Relaxed structures from a DFT study of interstitial H near the interface of ZrO2/SiO2 on Si(001)

They can include metastable forms and reference structures, such as a clean host or a free molecule. Learned potentials proposed many of the starting structures, and made any amorphous part.

A periodic cell (H5O130Si122Zr33, net moment 1 μB), relaxed in r2SCAN:
290
Lattice="10.8885 0 0 0 10.8885 0 1.0815 -0.3679 38.1182" pbc="T T T"
O 2.913 2.72 0.159
O 8.38 8.099 0.229
Si 4.083 3.857 0.299
Si 9.508 9.271 0.297
Si 1.644 1.731 0.435
Si 2.055 7.044 0.399
Si 4.167 9.371 0.433
Si 7.251 6.968 0.528
Si 7.565 1.799 0.585
Si 9.247 3.574 0.625
Si 2.89 0.043 1.621
Si 0.305 8.154 1.565
Si 8.54 0.023 1.742
Si 5.736 2.787 1.669
Si 3.088 5.46 1.741
Si 8.373 5.379 1.816
Si 5.695 8.195 1.777
Si 0.166 2.763 1.881
Si 4.344 1.367 2.985
Si 9.856 6.788 3.014
Si 1.605 9.525 3.02
Si 1.634 4.15 3.098
Si 7.103 9.568 3.077
Si 9.854 1.288 3.22
Si 7 4.095 3.183
Si 4.411 6.793 3.154
Si 5.703 0.025 4.408
Si 3.011 2.725 4.393
Si 2.988 8.182 4.413
Si 8.482 8.16 4.39
Si 8.425 2.7 4.47
Si 0.29 5.489 4.463
Si 0.337 10.831 4.515
Si 5.723 5.46 4.558
Si 1.696 1.36 5.811
Si 7.062 1.351 5.811
Si 4.34 4.06 5.822
Si 9.819 4.086 5.801
Si 1.649 6.836 5.811
Si 7.144 6.825 5.828
Si 4.369 9.533 5.79
Si 9.821 9.486 5.817
Si 8.454 -0.015 7.137
Si 2.997 5.447 7.149
Si 3.042 0.008 7.19
Si 0.312 2.723 7.151
Si 5.731 2.721 7.175
Si 8.483 5.444 7.194
Si 0.291 8.153 7.196
Si 5.753 8.18 7.162
Si 9.82 1.353 8.489
Si 1.661 4.098 8.528
Si 7.107 4.067 8.537
Si 4.393 6.772 8.498
Si 1.664 9.518 8.533
Si 7.129 9.529 8.531
Si 4.408 1.369 8.558
Si 9.84 6.796 8.575
Si 5.804 0.016 9.889
Si 11.157 -0.012 9.858
Si 8.483 2.701 9.885
Si 3.057 2.774 9.888
Si 0.308 5.425 9.922
Si 5.749 5.429 9.893
Si 3.045 8.128 9.855
Si 8.468 8.164 9.922
Si 1.65 1.386 11.132
Si 4.462 9.476 11.159
Si 7.162 1.35 11.3
Si 4.432 4.091 11.326
Si 9.813 4.069 11.266
Si 1.693 6.786 11.255
Si 7.1 6.782 11.264
Si 9.818 9.539 11.294
Si 3.067 -0.002 12.35
Si 11.195 2.676 12.558
Si 8.452 5.429 12.646
Si 5.782 8.169 12.636
Si 11.219 8.156 12.594
Si 8.451 -0.034 12.733
Si 5.84 2.718 12.687
Si 3.074 5.497 12.671
Si 4.484 1.146 13.798
Si 1.782 9.575 13.759
Si 1.755 3.979 13.864
Si 9.798 6.868 13.919
Si 9.884 1.331 14.008
Si 7.146 4.098 14.138
Si 4.361 6.927 14.07
Si 7.115 9.458 14.152
Si 2.937 2.309 14.995
Si 0.678 0.164 15.159
Si 8.885 2.97 15.338
Si 5.953 5.79 15.343
Si 3.365 8.754 15.275
Si 5.216 10.342 15.259
Si 8.343 7.867 15.479
O 1.755 1.325 15.585
O 10.049 4.051 15.791
Si 0.676 4.708 15.789
O 7.189 6.761 15.785
H 0.603 6.171 15.956
O 3.652 2.875 16.353
O 11.26 10.228 16.545
H 5.481 -0.001 16.62
O 8.326 2.239 16.698
O 2.551 8.644 16.733
O 5.172 5.549 16.759
O 8.933 8.244 16.968
O 1.559 4.2 17.085
O 6.127 3.322 17.621
Si 1.316 9.352 17.551
Si 2.794 3.325 17.658
Si 7.548 2.701 18.039
O 9.811 5.972 17.962
H 10.692 3.503 18.138
Si 5.282 4.618 18.066
Si 9.751 7.577 18.213
O 11.241 8.231 18.23
O 2.387 2.048 18.531
O 3.788 4.241 18.552
Si 9.876 4.532 18.73
O 1.956 10.317 18.685
O 8.399 3.843 18.807
O 7.223 1.462 18.991
O 6.046 5.348 19.288
Si 1.947 0.838 19.497
O 8.992 7.813 19.653
O 11.31 1.205 19.914
O 6.515 10.087 20.064
O 10.445 4.835 20.206
Si 7.377 0.565 20.315
O 8.975 0.3 20.501
O 2.857 0.713 20.829
Si 6.272 5.185 20.877
Si 10.27 1.033 21.112
Si 9.151 8.043 21.257
Zr 5.847 8.821 21.404
O 5.157 4.157 21.476
O 7.691 4.691 21.454
O 6.154 6.695 21.475
O 10.297 9.045 21.609
O 6.93 1.264 21.693
O 3.159 5.797 21.747
O 9.941 2.443 21.912
Zr 9.669 4.488 21.935
O 3.972 8.292 21.955
O 7.767 8.562 22.043
O 9.33 6.661 22.144
O 2.744 3.189 22.235
Si 3.791 4.402 22.27
O 1.404 7.672 22.283
O 10.941 0.325 22.413
Si 2.891 7.208 22.475
O 5.203 10.369 22.651
Zr 3.085 1.06 22.774
O 11.244 4.841 23.216
Zr 11.467 9.264 23.212
Zr 7.503 6.605 23.297
O 2.468 10.01 23.349
Zr 6.484 0.892 23.609
O 4.794 2.001 23.689
O 1.546 1.814 23.829
O 3.779 4.63 23.924
O 6.382 5.035 23.943
O 8.799 4.877 24.022
O 5.793 7.648 24.034
Zr 10.358 1.557 24.06
O 8.335 2.012 24.073
O 3.239 7.236 24.14
Zr 4.327 9.241 24.229
Zr 1.787 3.836 24.255
Zr 10.342 6.066 24.814
O 8.592 7.437 24.829
O 11.361 7.881 24.805
O 10.569 10.629 24.851
O 6.176 10.162 24.951
Zr 7.446 3.642 25.137
Zr 4.962 5.987 25.089
O 3.662 0.312 25.201
O 10.922 3.1 25.351
O 6.513 1.698 25.637
O 1.294 5.499 25.566
Zr 4.468 2.228 25.847
O 2.642 3.048 26.009
O 5.52 4.039 26.063
Zr 2.056 7.324 26.142
O 3.66 8.756 26.151
O 6.602 6.314 26.454
O 3.678 6.031 26.636
O 8.529 9.781 26.602
O 9.7 6.033 26.698
Zr 6.732 -0.211 26.85
Zr 8.219 7.607 26.855
Zr 10.447 10.417 26.93
O 1.415 0.799 27.014
O 7.935 3.771 27.041
O 1.232 9.146 27.021
Zr 2.978 10.473 27.047
O 9.866 1.473 27.156
Zr 0.876 2.748 27.265
O 4.665 0.897 27.482
O 6.417 8.855 27.695
Zr 6.431 4.925 28.023
O 9.92 7.993 28.121
O 1.798 6.864 28.202
O 7.223 1.141 28.313
O 10.333 3.956 28.329
O 2.195 3.775 28.462
Zr 8.84 2.505 28.555
O 4.847 3.667 28.604
Zr 3.294 5.489 28.646
O 7.959 6.214 28.677
Zr 9.898 5.911 28.882
O 5.148 6.406 29
O 2.766 9.662 29.024
O 10.562 10.364 29.043
Zr 11.673 8.543 29.143
Zr 5.56 1.874 29.369
O 11.713 1.905 29.536
O 7.249 3.481 29.568
Zr 5.745 8.339 29.557
O 5.369 10.509 29.842
O 3.668 1.507 30.044
O 10.975 6.998 30.285
Zr 2.297 2.977 30.376
O 9.186 1.87 30.463
O 2.819 5.126 30.542
O 7.361 8.226 30.571
Zr 3.548 10.358 30.7
Zr 10.842 0.509 30.78
O 9.514 4.661 30.933
O 4.403 8.488 31.097
O 0.926 9.4 31.061
O 5.811 2.5 31.43
Zr 7.881 3.261 31.59
O 1.908 0.903 31.807
O 1.019 3.695 31.877
Si 7.67 8.437 32.143
O 3.492 3.406 32.249
Si 10.543 4.522 32.161
O 7.043 4.967 32.273
Zr 11.135 7.918 32.347
O 9.136 7.9 32.429
O 9.834 0.087 32.485
O 2.389 7.233 32.46
O 7.401 9.984 32.514
Si 4.805 2.609 32.709
Zr 2.491 5.199 32.669
O 11.192 5.849 32.804
O 7.78 1.732 32.85
O 3.149 9.86 32.902
O 6.482 7.613 32.975
Si 8.362 0.261 33.132
O 4.225 1.134 33.09
Si 2.708 0.504 33.187
O 4.714 5.956 33.194
Zr 4.049 7.987 33.188
O 9.744 3.619 33.287
Si 6.361 5.962 33.314
O 5.431 3.315 34.042
O 11.191 8.737 34.158
O 1.904 0.803 34.521
O 2.388 5.22 34.635
O 7.188 5.85 34.718
O 8.237 0.073 34.755
Si 9.977 3.455 34.939
O 3.38 7.632 35.043
O 11.502 2.9 35.288
O 8.787 2.519 35.471
O 3.482 2.563 35.535
O 9.636 4.927 35.506
O 9.247 7.486 35.459
Si 5.112 2.808 35.575
Si 10.743 8.155 35.588
O 6.196 1.581 35.739
Si 1.953 1.974 35.651
Si 8.483 6.073 35.687
Si 2.413 6.464 35.667
Si 7.809 1.253 35.773
O 11.8 6.992 35.971
O 5.455 3.822 36.81
O 10.813 9.248 36.818
O 1.888 1.277 37.117
O 2.87 5.887 37.118
O 7.872 6.007 37.192
O 8.175 0.783 37.266
H 5.904 9.566 37.34
H 10.821 3.637 37.42
O 4.175 7.859 38.072

A periodic cell (H5O130Si122Zr33, charge -1), relaxed in r2SCAN:
290
Lattice="10.8885 0 0 0 10.8885 0 1.0815 -0.3679 38.1182" pbc="T T T"
O 2.866 2.735 0.159
O 8.327 8.116 0.217
Si 4.044 3.862 0.297
Si 9.467 9.276 0.285
Si 1.603 1.737 0.434
Si 2.009 7.048 0.397
Si 4.112 9.384 0.423
Si 7.207 6.976 0.515
Si 7.521 1.802 0.582
Si 9.195 3.581 0.616
Si 2.84 0.053 1.619
Si 0.253 8.155 1.556
Si 8.495 0.028 1.732
Si 5.686 2.789 1.662
Si 3.042 5.467 1.735
Si 8.321 5.388 1.806
Si 5.642 8.202 1.756
Si 0.114 2.769 1.868
Si 4.285 1.381 2.981
Si 9.797 6.798 3.005
Si 1.544 9.536 3.008
Si 1.574 4.162 3.082
Si 4.356 6.808 3.141
Si 7.045 9.579 3.058
Si 9.798 1.3 3.208
Si 6.941 4.107 3.169
Si 5.642 0.033 4.391
Si 2.943 2.741 4.383
Si 0.228 5.496 4.448
Si 2.926 8.194 4.396
Si 8.417 8.17 4.375
Si 8.362 2.711 4.451
Si 5.66 5.471 4.544
Si 0.273 10.84 4.503
Si 1.623 1.376 5.796
Si 6.994 1.366 5.791
Si 4.265 4.084 5.808
Si 9.748 4.097 5.783
Si 7.074 6.841 5.811
Si 1.582 6.85 5.79
Si 4.3 9.548 5.771
Si 9.749 9.499 5.801
Si 8.377 -0.002 7.117
Si 0.23 2.733 7.137
Si 5.649 2.732 7.146
Si 2.924 5.476 7.139
Si 5.679 8.197 7.142
Si 2.969 0.023 7.167
Si 8.408 5.455 7.17
Si 0.22 8.163 7.172
Si 4.33 1.382 8.537
Si 9.733 1.362 8.476
Si 1.578 4.118 8.498
Si 7.013 4.086 8.5
Si 4.31 6.816 8.493
Si 9.761 6.809 8.546
Si 1.586 9.535 8.503
Si 7.046 9.55 8.511
Si 11.078 -0.011 9.834
Si 8.362 2.706 9.848
Si 2.968 2.789 9.848
Si 5.713 0.026 9.877
Si 11.113 5.44 9.893
Si 5.661 5.45 9.86
Si 2.968 8.187 9.858
Si 8.389 8.183 9.885
Si 1.574 1.389 11.092
Si 9.699 4.069 11.198
Si 1.605 6.824 11.214
Si 7.006 6.814 11.216
Si 4.368 9.539 11.206
Si 7.048 1.364 11.292
Si 4.333 4.113 11.278
Si 9.732 9.548 11.269
Si 2.989 0.1 12.415
Si 11.068 2.654 12.465
Si 2.974 5.517 12.609
Si 8.355 5.45 12.56
Si 5.7 8.177 12.624
Si 11.135 8.178 12.573
Si 8.359 -0.026 12.699
Si 5.695 2.737 12.661
Si 1.53 4.061 13.729
Si 1.701 9.605 13.748
Si 4.293 1.342 13.95
Si 9.742 6.812 13.893
Si 9.804 1.317 13.978
Si 7.036 4.118 14.032
Si 4.276 6.909 14.045
Si 7.037 9.475 14.123
Si 2.625 2.548 15.095
Si 10.944 5.224 15.091
Si 0.6 0.161 15.193
Si 8.746 2.985 15.225
Si 3.354 8.796 15.198
Si 5.153 10.42 15.206
Si 5.86 5.752 15.321
Si 8.267 7.834 15.424
O 1.59 1.394 15.615
O 9.857 4.113 15.681
O 7.049 6.785 15.709
H 0.829 5.879 16.165
O 3 3.396 16.428
H 5.425 -0.063 16.615
O 8.177 2.259 16.569
O 11.294 10.198 16.57
O 5.163 5.394 16.749
O 2.66 8.715 16.692
O 8.973 8.083 16.83
Si 1.393 9.317 17.549
Si 2.515 3.489 17.978
O 6.423 3.507 18.002
O 9.992 6.133 18.036
Si 7.883 2.794 18.073
O 1.02 4.133 18.094
Si 5.299 4.657 18.174
O 0.585 8.089 18.169
Si 9.797 7.869 18.307
O 9.188 3.654 18.515
O 2.576 1.998 18.584
Si 10.448 4.734 18.644
H 9.561 9.323 18.628
O 3.786 4.277 18.653
O 2.033 10.3 18.678
O 7.606 1.548 19.046
O 5.928 5.58 19.354
Si 2.039 0.798 19.503
O 8.996 7.499 19.84
O 11.405 1.229 19.901
O 6.676 10.138 20.058
O 10.709 4.834 20.25
Si 7.547 0.606 20.341
O 9.098 0.266 20.692
O 2.93 0.638 20.847
Si 6.362 5.199 20.871
Si 10.423 1.035 21.141
O 7.817 4.582 21.184
Zr 5.994 8.804 21.338
Si 9.191 7.954 21.351
O 5.272 4.143 21.495
O 6.315 6.646 21.611
O 6.99 1.312 21.683
O 10.313 8.993 21.713
O 3.254 5.763 21.754
Zr 9.74 4.498 21.85
O 10.082 2.431 21.969
O 4.141 8.236 22.009
O 2.815 3.164 22.202
O 1.538 7.687 22.236
O 7.822 8.543 22.153
Si 3.881 4.36 22.258
O 9.384 6.609 22.319
O 11.178 0.321 22.397
Si 3.006 7.181 22.474
O 5.392 10.277 22.632
Zr 3.102 1.038 22.773
O 11.29 4.817 23.231
Zr 0.684 9.235 23.206
Zr 7.545 6.608 23.432
O 2.597 9.971 23.359
Zr 6.565 0.872 23.579
O 4.841 1.932 23.664
O 1.632 1.829 23.879
O 3.852 4.566 23.924
Zr 10.438 1.559 24.043
O 6.435 4.978 23.96
O 8.409 1.977 24.087
O 8.836 4.846 24.07
O 3.309 7.18 24.145
O 5.857 7.591 24.191
Zr 4.433 9.195 24.217
Zr 1.845 3.846 24.253
Zr 10.393 6.045 24.804
O 11.445 7.853 24.786
O 10.631 10.621 24.837
O 8.679 7.457 24.906
O 6.23 10.147 24.964
Zr 5.001 5.916 25.12
O 3.714 0.293 25.225
Zr 7.512 3.607 25.159
O 10.972 3.082 25.36
O 6.561 1.676 25.626
O 1.346 5.478 25.573
Zr 4.509 2.193 25.816
O 2.701 3.045 26.028
O 5.572 4 26.103
Zr 2.11 7.308 26.141
O 3.703 8.736 26.144
O 6.675 6.264 26.478
O 8.585 9.771 26.633
O 3.723 6.007 26.662
O 9.772 6.012 26.716
Zr 6.789 -0.222 26.846
Zr 8.276 7.587 26.899
Zr 10.505 10.412 26.91
O 1.468 0.783 27.023
O 1.276 9.127 27.022
Zr 3.035 10.452 27.04
O 7.985 3.739 27.074
O 9.916 1.458 27.163
Zr 0.929 2.734 27.256
O 4.709 0.899 27.491
O 6.454 8.846 27.703
Zr 6.484 4.902 28.047
O 9.964 7.969 28.15
O 1.837 6.845 28.208
O 7.262 1.125 28.325
O 10.386 3.925 28.344
O 2.231 3.762 28.478
Zr 8.889 2.479 28.562
O 4.88 3.677 28.656
Zr 3.341 5.471 28.661
O 8.02 6.175 28.706
Zr 9.962 5.88 28.882
O 5.189 6.402 29.016
O 2.816 9.634 29.027
O 10.608 10.347 29.04
Zr 0.83 8.526 29.142
Zr 5.59 1.858 29.366
O 0.856 1.883 29.551
O 7.286 3.447 29.584
Zr 5.762 8.339 29.555
O 5.394 10.502 29.859
O 3.694 1.493 30.052
O 11.027 6.979 30.299
Zr 2.324 2.962 30.38
O 9.22 1.846 30.481
O 2.834 5.121 30.557
O 7.382 8.219 30.563
Zr 3.568 10.348 30.705
Zr 10.869 0.487 30.778
O 9.542 4.639 30.938
O 4.426 8.48 31.113
O 0.966 9.385 31.065
O 5.836 2.476 31.442
Zr 7.908 3.238 31.591
O 1.934 0.887 31.813
O 1.042 3.676 31.891
Si 7.69 8.417 32.135
Si 10.566 4.505 32.167
O 3.514 3.393 32.251
O 7.056 4.946 32.265
Zr 11.155 7.9 32.335
O 9.155 7.874 32.419
O 9.858 0.059 32.492
O 2.404 7.222 32.468
O 7.422 9.961 32.521
Si 4.825 2.595 32.71
Zr 2.51 5.185 32.668
O 11.21 5.832 32.814
O 7.805 1.71 32.858
O 3.172 9.849 32.92
O 6.5 7.592 32.965
Si 8.386 0.238 33.134
O 4.242 1.126 33.112
Si 2.727 0.492 33.195
O 4.725 5.942 33.189
Zr 4.065 7.975 33.185
O 9.754 3.607 33.291
Si 6.372 5.942 33.3
O 5.438 3.312 34.046
O 11.194 8.729 34.15
O 1.905 0.792 34.52
O 2.398 5.207 34.639
O 7.191 5.831 34.709
O 8.245 0.058 34.759
Si 9.975 3.446 34.941
O 3.392 7.618 35.047
O 11.5 2.893 35.29
O 9.245 7.474 35.45
O 8.784 2.51 35.472
O 3.478 2.551 35.535
O 9.633 4.917 35.511
Si 1.948 1.965 35.646
Si 5.107 2.801 35.572
Si 10.74 8.148 35.575
O 6.19 1.573 35.733
Si 8.48 6.063 35.679
Si 2.414 6.456 35.662
Si 7.803 1.243 35.764
O 11.8 6.989 35.964
O 5.438 3.814 36.811
O 10.793 9.241 36.808
O 1.865 1.269 37.11
O 2.851 5.877 37.119
O 7.85 6.005 37.177
O 8.152 0.776 37.263
H 5.841 9.582 37.327
H 10.769 3.638 37.41
O 4.113 7.877 38.069

A periodic cell (H5O130Si122Zr33, charge -1), relaxed in r2SCAN:
290
Lattice="10.8885 0 0 0 10.8885 0 1.0815 -0.3679 38.1182" pbc="T T T"
O 2.862 2.727 0.144
O 8.323 8.109 0.204
Si 4.042 3.851 0.305
Si 9.465 9.267 0.296
Si 1.602 1.73 0.436
Si 2.007 7.04 0.407
Si 4.106 9.376 0.442
Si 7.206 6.97 0.521
Si 7.518 1.794 0.594
Si 9.189 3.573 0.63
Si 2.832 0.046 1.635
Si 0.246 8.142 1.57
Si 8.486 0.016 1.745
Si 5.679 2.776 1.675
Si 3.036 5.455 1.746
Si 8.314 5.382 1.818
Si 5.638 8.191 1.77
Si 0.111 2.759 1.876
Si 4.276 1.374 3.001
Si 9.787 6.79 3.026
Si 1.536 9.526 3.024
Si 1.567 4.152 3.1
Si 7.037 9.569 3.079
Si 9.791 1.292 3.222
Si 6.931 4.101 3.182
Si 4.348 6.798 3.158
Si 5.632 0.025 4.415
Si 2.934 2.732 4.408
Si 2.917 8.186 4.416
Si 8.409 8.162 4.402
Si 8.353 2.705 4.467
Si 0.218 5.486 4.47
Si 0.263 10.83 4.521
Si 5.651 5.462 4.565
Si 1.614 1.361 5.82
Si 6.985 1.362 5.813
Si 4.257 4.077 5.837
Si 9.736 4.087 5.807
Si 1.571 6.843 5.815
Si 7.063 6.831 5.84
Si 4.288 9.54 5.797
Si 9.741 9.494 5.829
Si 8.366 -0.004 7.146
Si 2.956 0.01 7.204
Si 0.217 2.717 7.158
Si 5.64 2.725 7.178
Si 8.398 5.447 7.203
Si 2.912 5.468 7.168
Si 0.211 8.157 7.203
Si 5.666 8.189 7.172
Si 9.72 1.358 8.514
Si 1.558 4.104 8.517
Si 7.001 4.08 8.54
Si 4.291 6.814 8.527
Si 7.028 9.553 8.537
Si 4.32 1.375 8.571
Si 9.748 6.806 8.581
Si 1.571 9.525 8.551
Si 5.698 0.018 9.922
Si 11.054 -0.018 9.879
Si 8.355 2.703 9.896
Si 2.942 2.776 9.873
Si 5.643 5.448 9.895
Si 11.106 5.428 9.918
Si 2.954 8.172 9.912
Si 8.373 8.194 9.913
Si 1.575 1.362 11.132
Si 9.697 4.074 11.245
Si 6.988 6.829 11.243
Si 7.052 1.346 11.341
Si 4.308 4.101 11.302
Si 1.586 6.794 11.262
Si 4.345 9.543 11.261
Si 9.726 9.522 11.324
Si 2.908 0.028 12.492
Si 11.069 2.641 12.496
Si 8.345 5.486 12.589
Si 11.176 8.198 12.623
Si 5.669 2.726 12.672
Si 2.967 5.501 12.662
Si 5.677 8.177 12.672
Si 8.361 -0.044 12.773
Si 1.521 4.031 13.783
Si 4.27 1.314 13.939
Si 9.738 6.851 13.935
Si 1.442 9.786 13.876
Si 9.78 1.363 14.018
Si 6.948 4.195 14.009
Si 4.199 6.976 14.102
Si 6.984 9.49 14.203
Si 2.655 2.51 15.127
Si 10.899 5.203 15.094
Si 8.637 3.048 15.166
Si 3.147 8.848 15.192
Si 5.814 5.818 15.344
Si 5.043 10.398 15.255
Si 8.243 7.855 15.489
O 1.706 1.336 15.745
O 9.776 4.133 15.704
O 7.059 6.774 15.811
Si 11.081 0.731 15.89
H 0.79 5.827 16.189
O 8.01 2.318 16.501
O 3.104 3.365 16.452
H 5.319 -0.066 16.661
O 2.495 8.628 16.73
O 11.173 10.179 16.672
O 5.143 5.391 16.774
H 10.489 1.57 16.969
O 8.924 8.1 16.988
Si 1.3 9.32 17.588
Si 7.824 2.738 18.041
Si 2.588 3.402 17.981
O 10.002 5.909 18.035
O 6.424 3.548 18.127
O 1.053 3.976 18.085
Si 5.28 4.682 18.2
Si 9.794 7.506 18.226
O 11.253 8.199 18.306
O 9.203 3.472 18.53
O 2.671 1.919 18.611
Si 10.486 4.485 18.647
O 3.783 4.258 18.704
O 1.993 10.241 18.742
O 7.518 1.459 18.963
O 5.883 5.653 19.363
Si 2.077 0.754 19.538
O 9.005 7.752 19.666
O 0.578 1.253 19.944
O 6.662 10.094 20.023
O 10.731 4.724 20.231
Si 7.549 0.558 20.282
O 9.131 0.238 20.531
Si 6.37 5.216 20.846
O 2.96 0.581 20.888
Si 10.407 1.019 21.112
O 7.827 4.577 21.107
Si 9.201 8.007 21.255
Zr 5.977 8.811 21.337
O 5.304 4.153 21.493
O 6.353 6.666 21.595
O 10.383 8.963 21.624
O 7.066 1.239 21.666
O 3.27 5.752 21.747
Zr 9.729 4.469 21.842
O 10.038 2.405 21.94
O 4.131 8.233 21.988
O 9.339 6.606 22.125
O 7.856 8.594 22.073
O 2.862 3.143 22.206
Si 3.912 4.355 22.254
O 1.538 7.652 22.252
O 11.079 0.284 22.4
Si 3.014 7.166 22.469
O 5.356 10.306 22.623
Zr 3.165 1.019 22.798
O 11.306 4.81 23.201
Zr 0.684 9.219 23.194
Zr 7.589 6.632 23.392
O 2.58 9.953 23.364
Zr 6.595 0.867 23.573
O 4.9 1.958 23.659
O 1.628 1.805 23.825
O 3.876 4.571 23.915
O 6.474 5.007 23.93
Zr 10.444 1.538 24.031
O 8.866 4.872 24.007
O 8.422 1.998 24.071
O 3.341 7.181 24.137
O 5.891 7.615 24.144
Zr 1.864 3.825 24.219
Zr 4.443 9.196 24.208
Zr 10.433 6.019 24.814
O 11.467 7.833 24.78
O 10.643 10.605 24.834
O 8.732 7.46 24.863
O 6.26 10.151 24.942
Zr 7.534 3.62 25.137
Zr 5.035 5.93 25.091
O 3.739 0.305 25.178
O 10.994 3.087 25.333
O 6.598 1.678 25.624
O 1.388 5.465 25.557
Zr 4.548 2.203 25.812
O 2.722 3.025 25.989
O 5.604 4.011 26.063
Zr 2.144 7.304 26.131
O 3.732 8.745 26.132
O 6.711 6.27 26.447
O 3.764 6.013 26.642
O 8.605 9.768 26.616
O 9.788 5.998 26.702
Zr 6.808 -0.222 26.839
Zr 8.306 7.59 26.875
Zr 10.526 10.408 26.907
O 1.487 0.783 26.996
O 8.013 3.745 27.047
O 1.303 9.126 27.005
Zr 3.053 10.458 27.022
O 9.938 1.46 27.144
Zr 0.95 2.735 27.236
O 4.733 0.886 27.465
O 6.48 8.84 27.686
Zr 6.513 4.906 28.026
O 9.993 7.965 28.122
O 1.875 6.846 28.191
O 7.287 1.125 28.312
O 10.411 3.929 28.328
O 2.263 3.752 28.45
Zr 8.914 2.48 28.551
O 4.914 3.666 28.607
Zr 3.37 5.462 28.644
O 8.041 6.187 28.684
Zr 9.98 5.88 28.882
O 5.219 6.393 28.997
O 2.834 9.652 29.007
O 10.628 10.343 29.028
Zr 0.857 8.524 29.131
Zr 5.617 1.86 29.36
O 0.875 1.881 29.528
Zr 5.785 8.336 29.543
O 7.313 3.456 29.564
O 5.421 10.507 29.84
O 3.718 1.499 30.029
O 11.052 6.978 30.278
Zr 2.339 2.961 30.367
O 9.244 1.85 30.463
O 2.86 5.113 30.533
O 7.402 8.219 30.551
Zr 3.595 10.353 30.692
Zr 10.892 0.487 30.769
O 9.565 4.648 30.919
O 4.444 8.483 31.089
O 0.986 9.384 31.051
O 5.854 2.49 31.425
Zr 7.93 3.245 31.584
O 1.955 0.891 31.792
O 1.059 3.681 31.873
Si 7.711 8.415 32.125
O 3.53 3.392 32.235
Si 10.585 4.511 32.155
O 7.076 4.949 32.253
Zr 11.178 7.908 32.34
O 9.177 7.871 32.397
O 9.877 0.062 32.476
O 2.425 7.223 32.451
O 7.446 9.96 32.507
Si 4.843 2.599 32.701
Zr 2.531 5.186 32.663
O 7.822 1.708 32.831
O 11.232 5.838 32.799
O 3.188 9.85 32.898
O 6.519 7.593 32.952
Si 8.405 0.239 33.125
O 4.263 1.123 33.08
Si 2.745 0.495 33.18
O 4.743 5.943 33.171
Zr 4.082 7.976 33.183
O 9.767 3.613 33.273
Si 6.39 5.943 33.293
O 5.45 3.313 34.038
O 11.199 8.734 34.147
O 1.921 0.794 34.501
O 2.42 5.211 34.625
O 8.261 0.063 34.747
O 7.204 5.83 34.7
Si 9.988 3.447 34.931
O 3.407 7.616 35.031
O 11.513 2.892 35.269
O 8.793 2.51 35.446
O 9.254 7.472 35.437
O 3.49 2.546 35.514
O 9.645 4.918 35.494
Si 1.96 1.961 35.64
Si 5.118 2.799 35.571
Si 10.747 8.148 35.578
O 6.203 1.569 35.713
Si 8.49 6.062 35.681
Si 2.429 6.455 35.66
Si 7.817 1.244 35.762
O 11.812 6.986 35.937
O 5.445 3.804 36.812
O 10.803 9.23 36.813
O 1.872 1.264 37.098
O 2.858 5.879 37.114
O 7.86 5.999 37.173
O 8.165 0.783 37.257
H 5.835 9.575 37.344
H 10.749 3.619 37.413
O 4.107 7.871 38.075
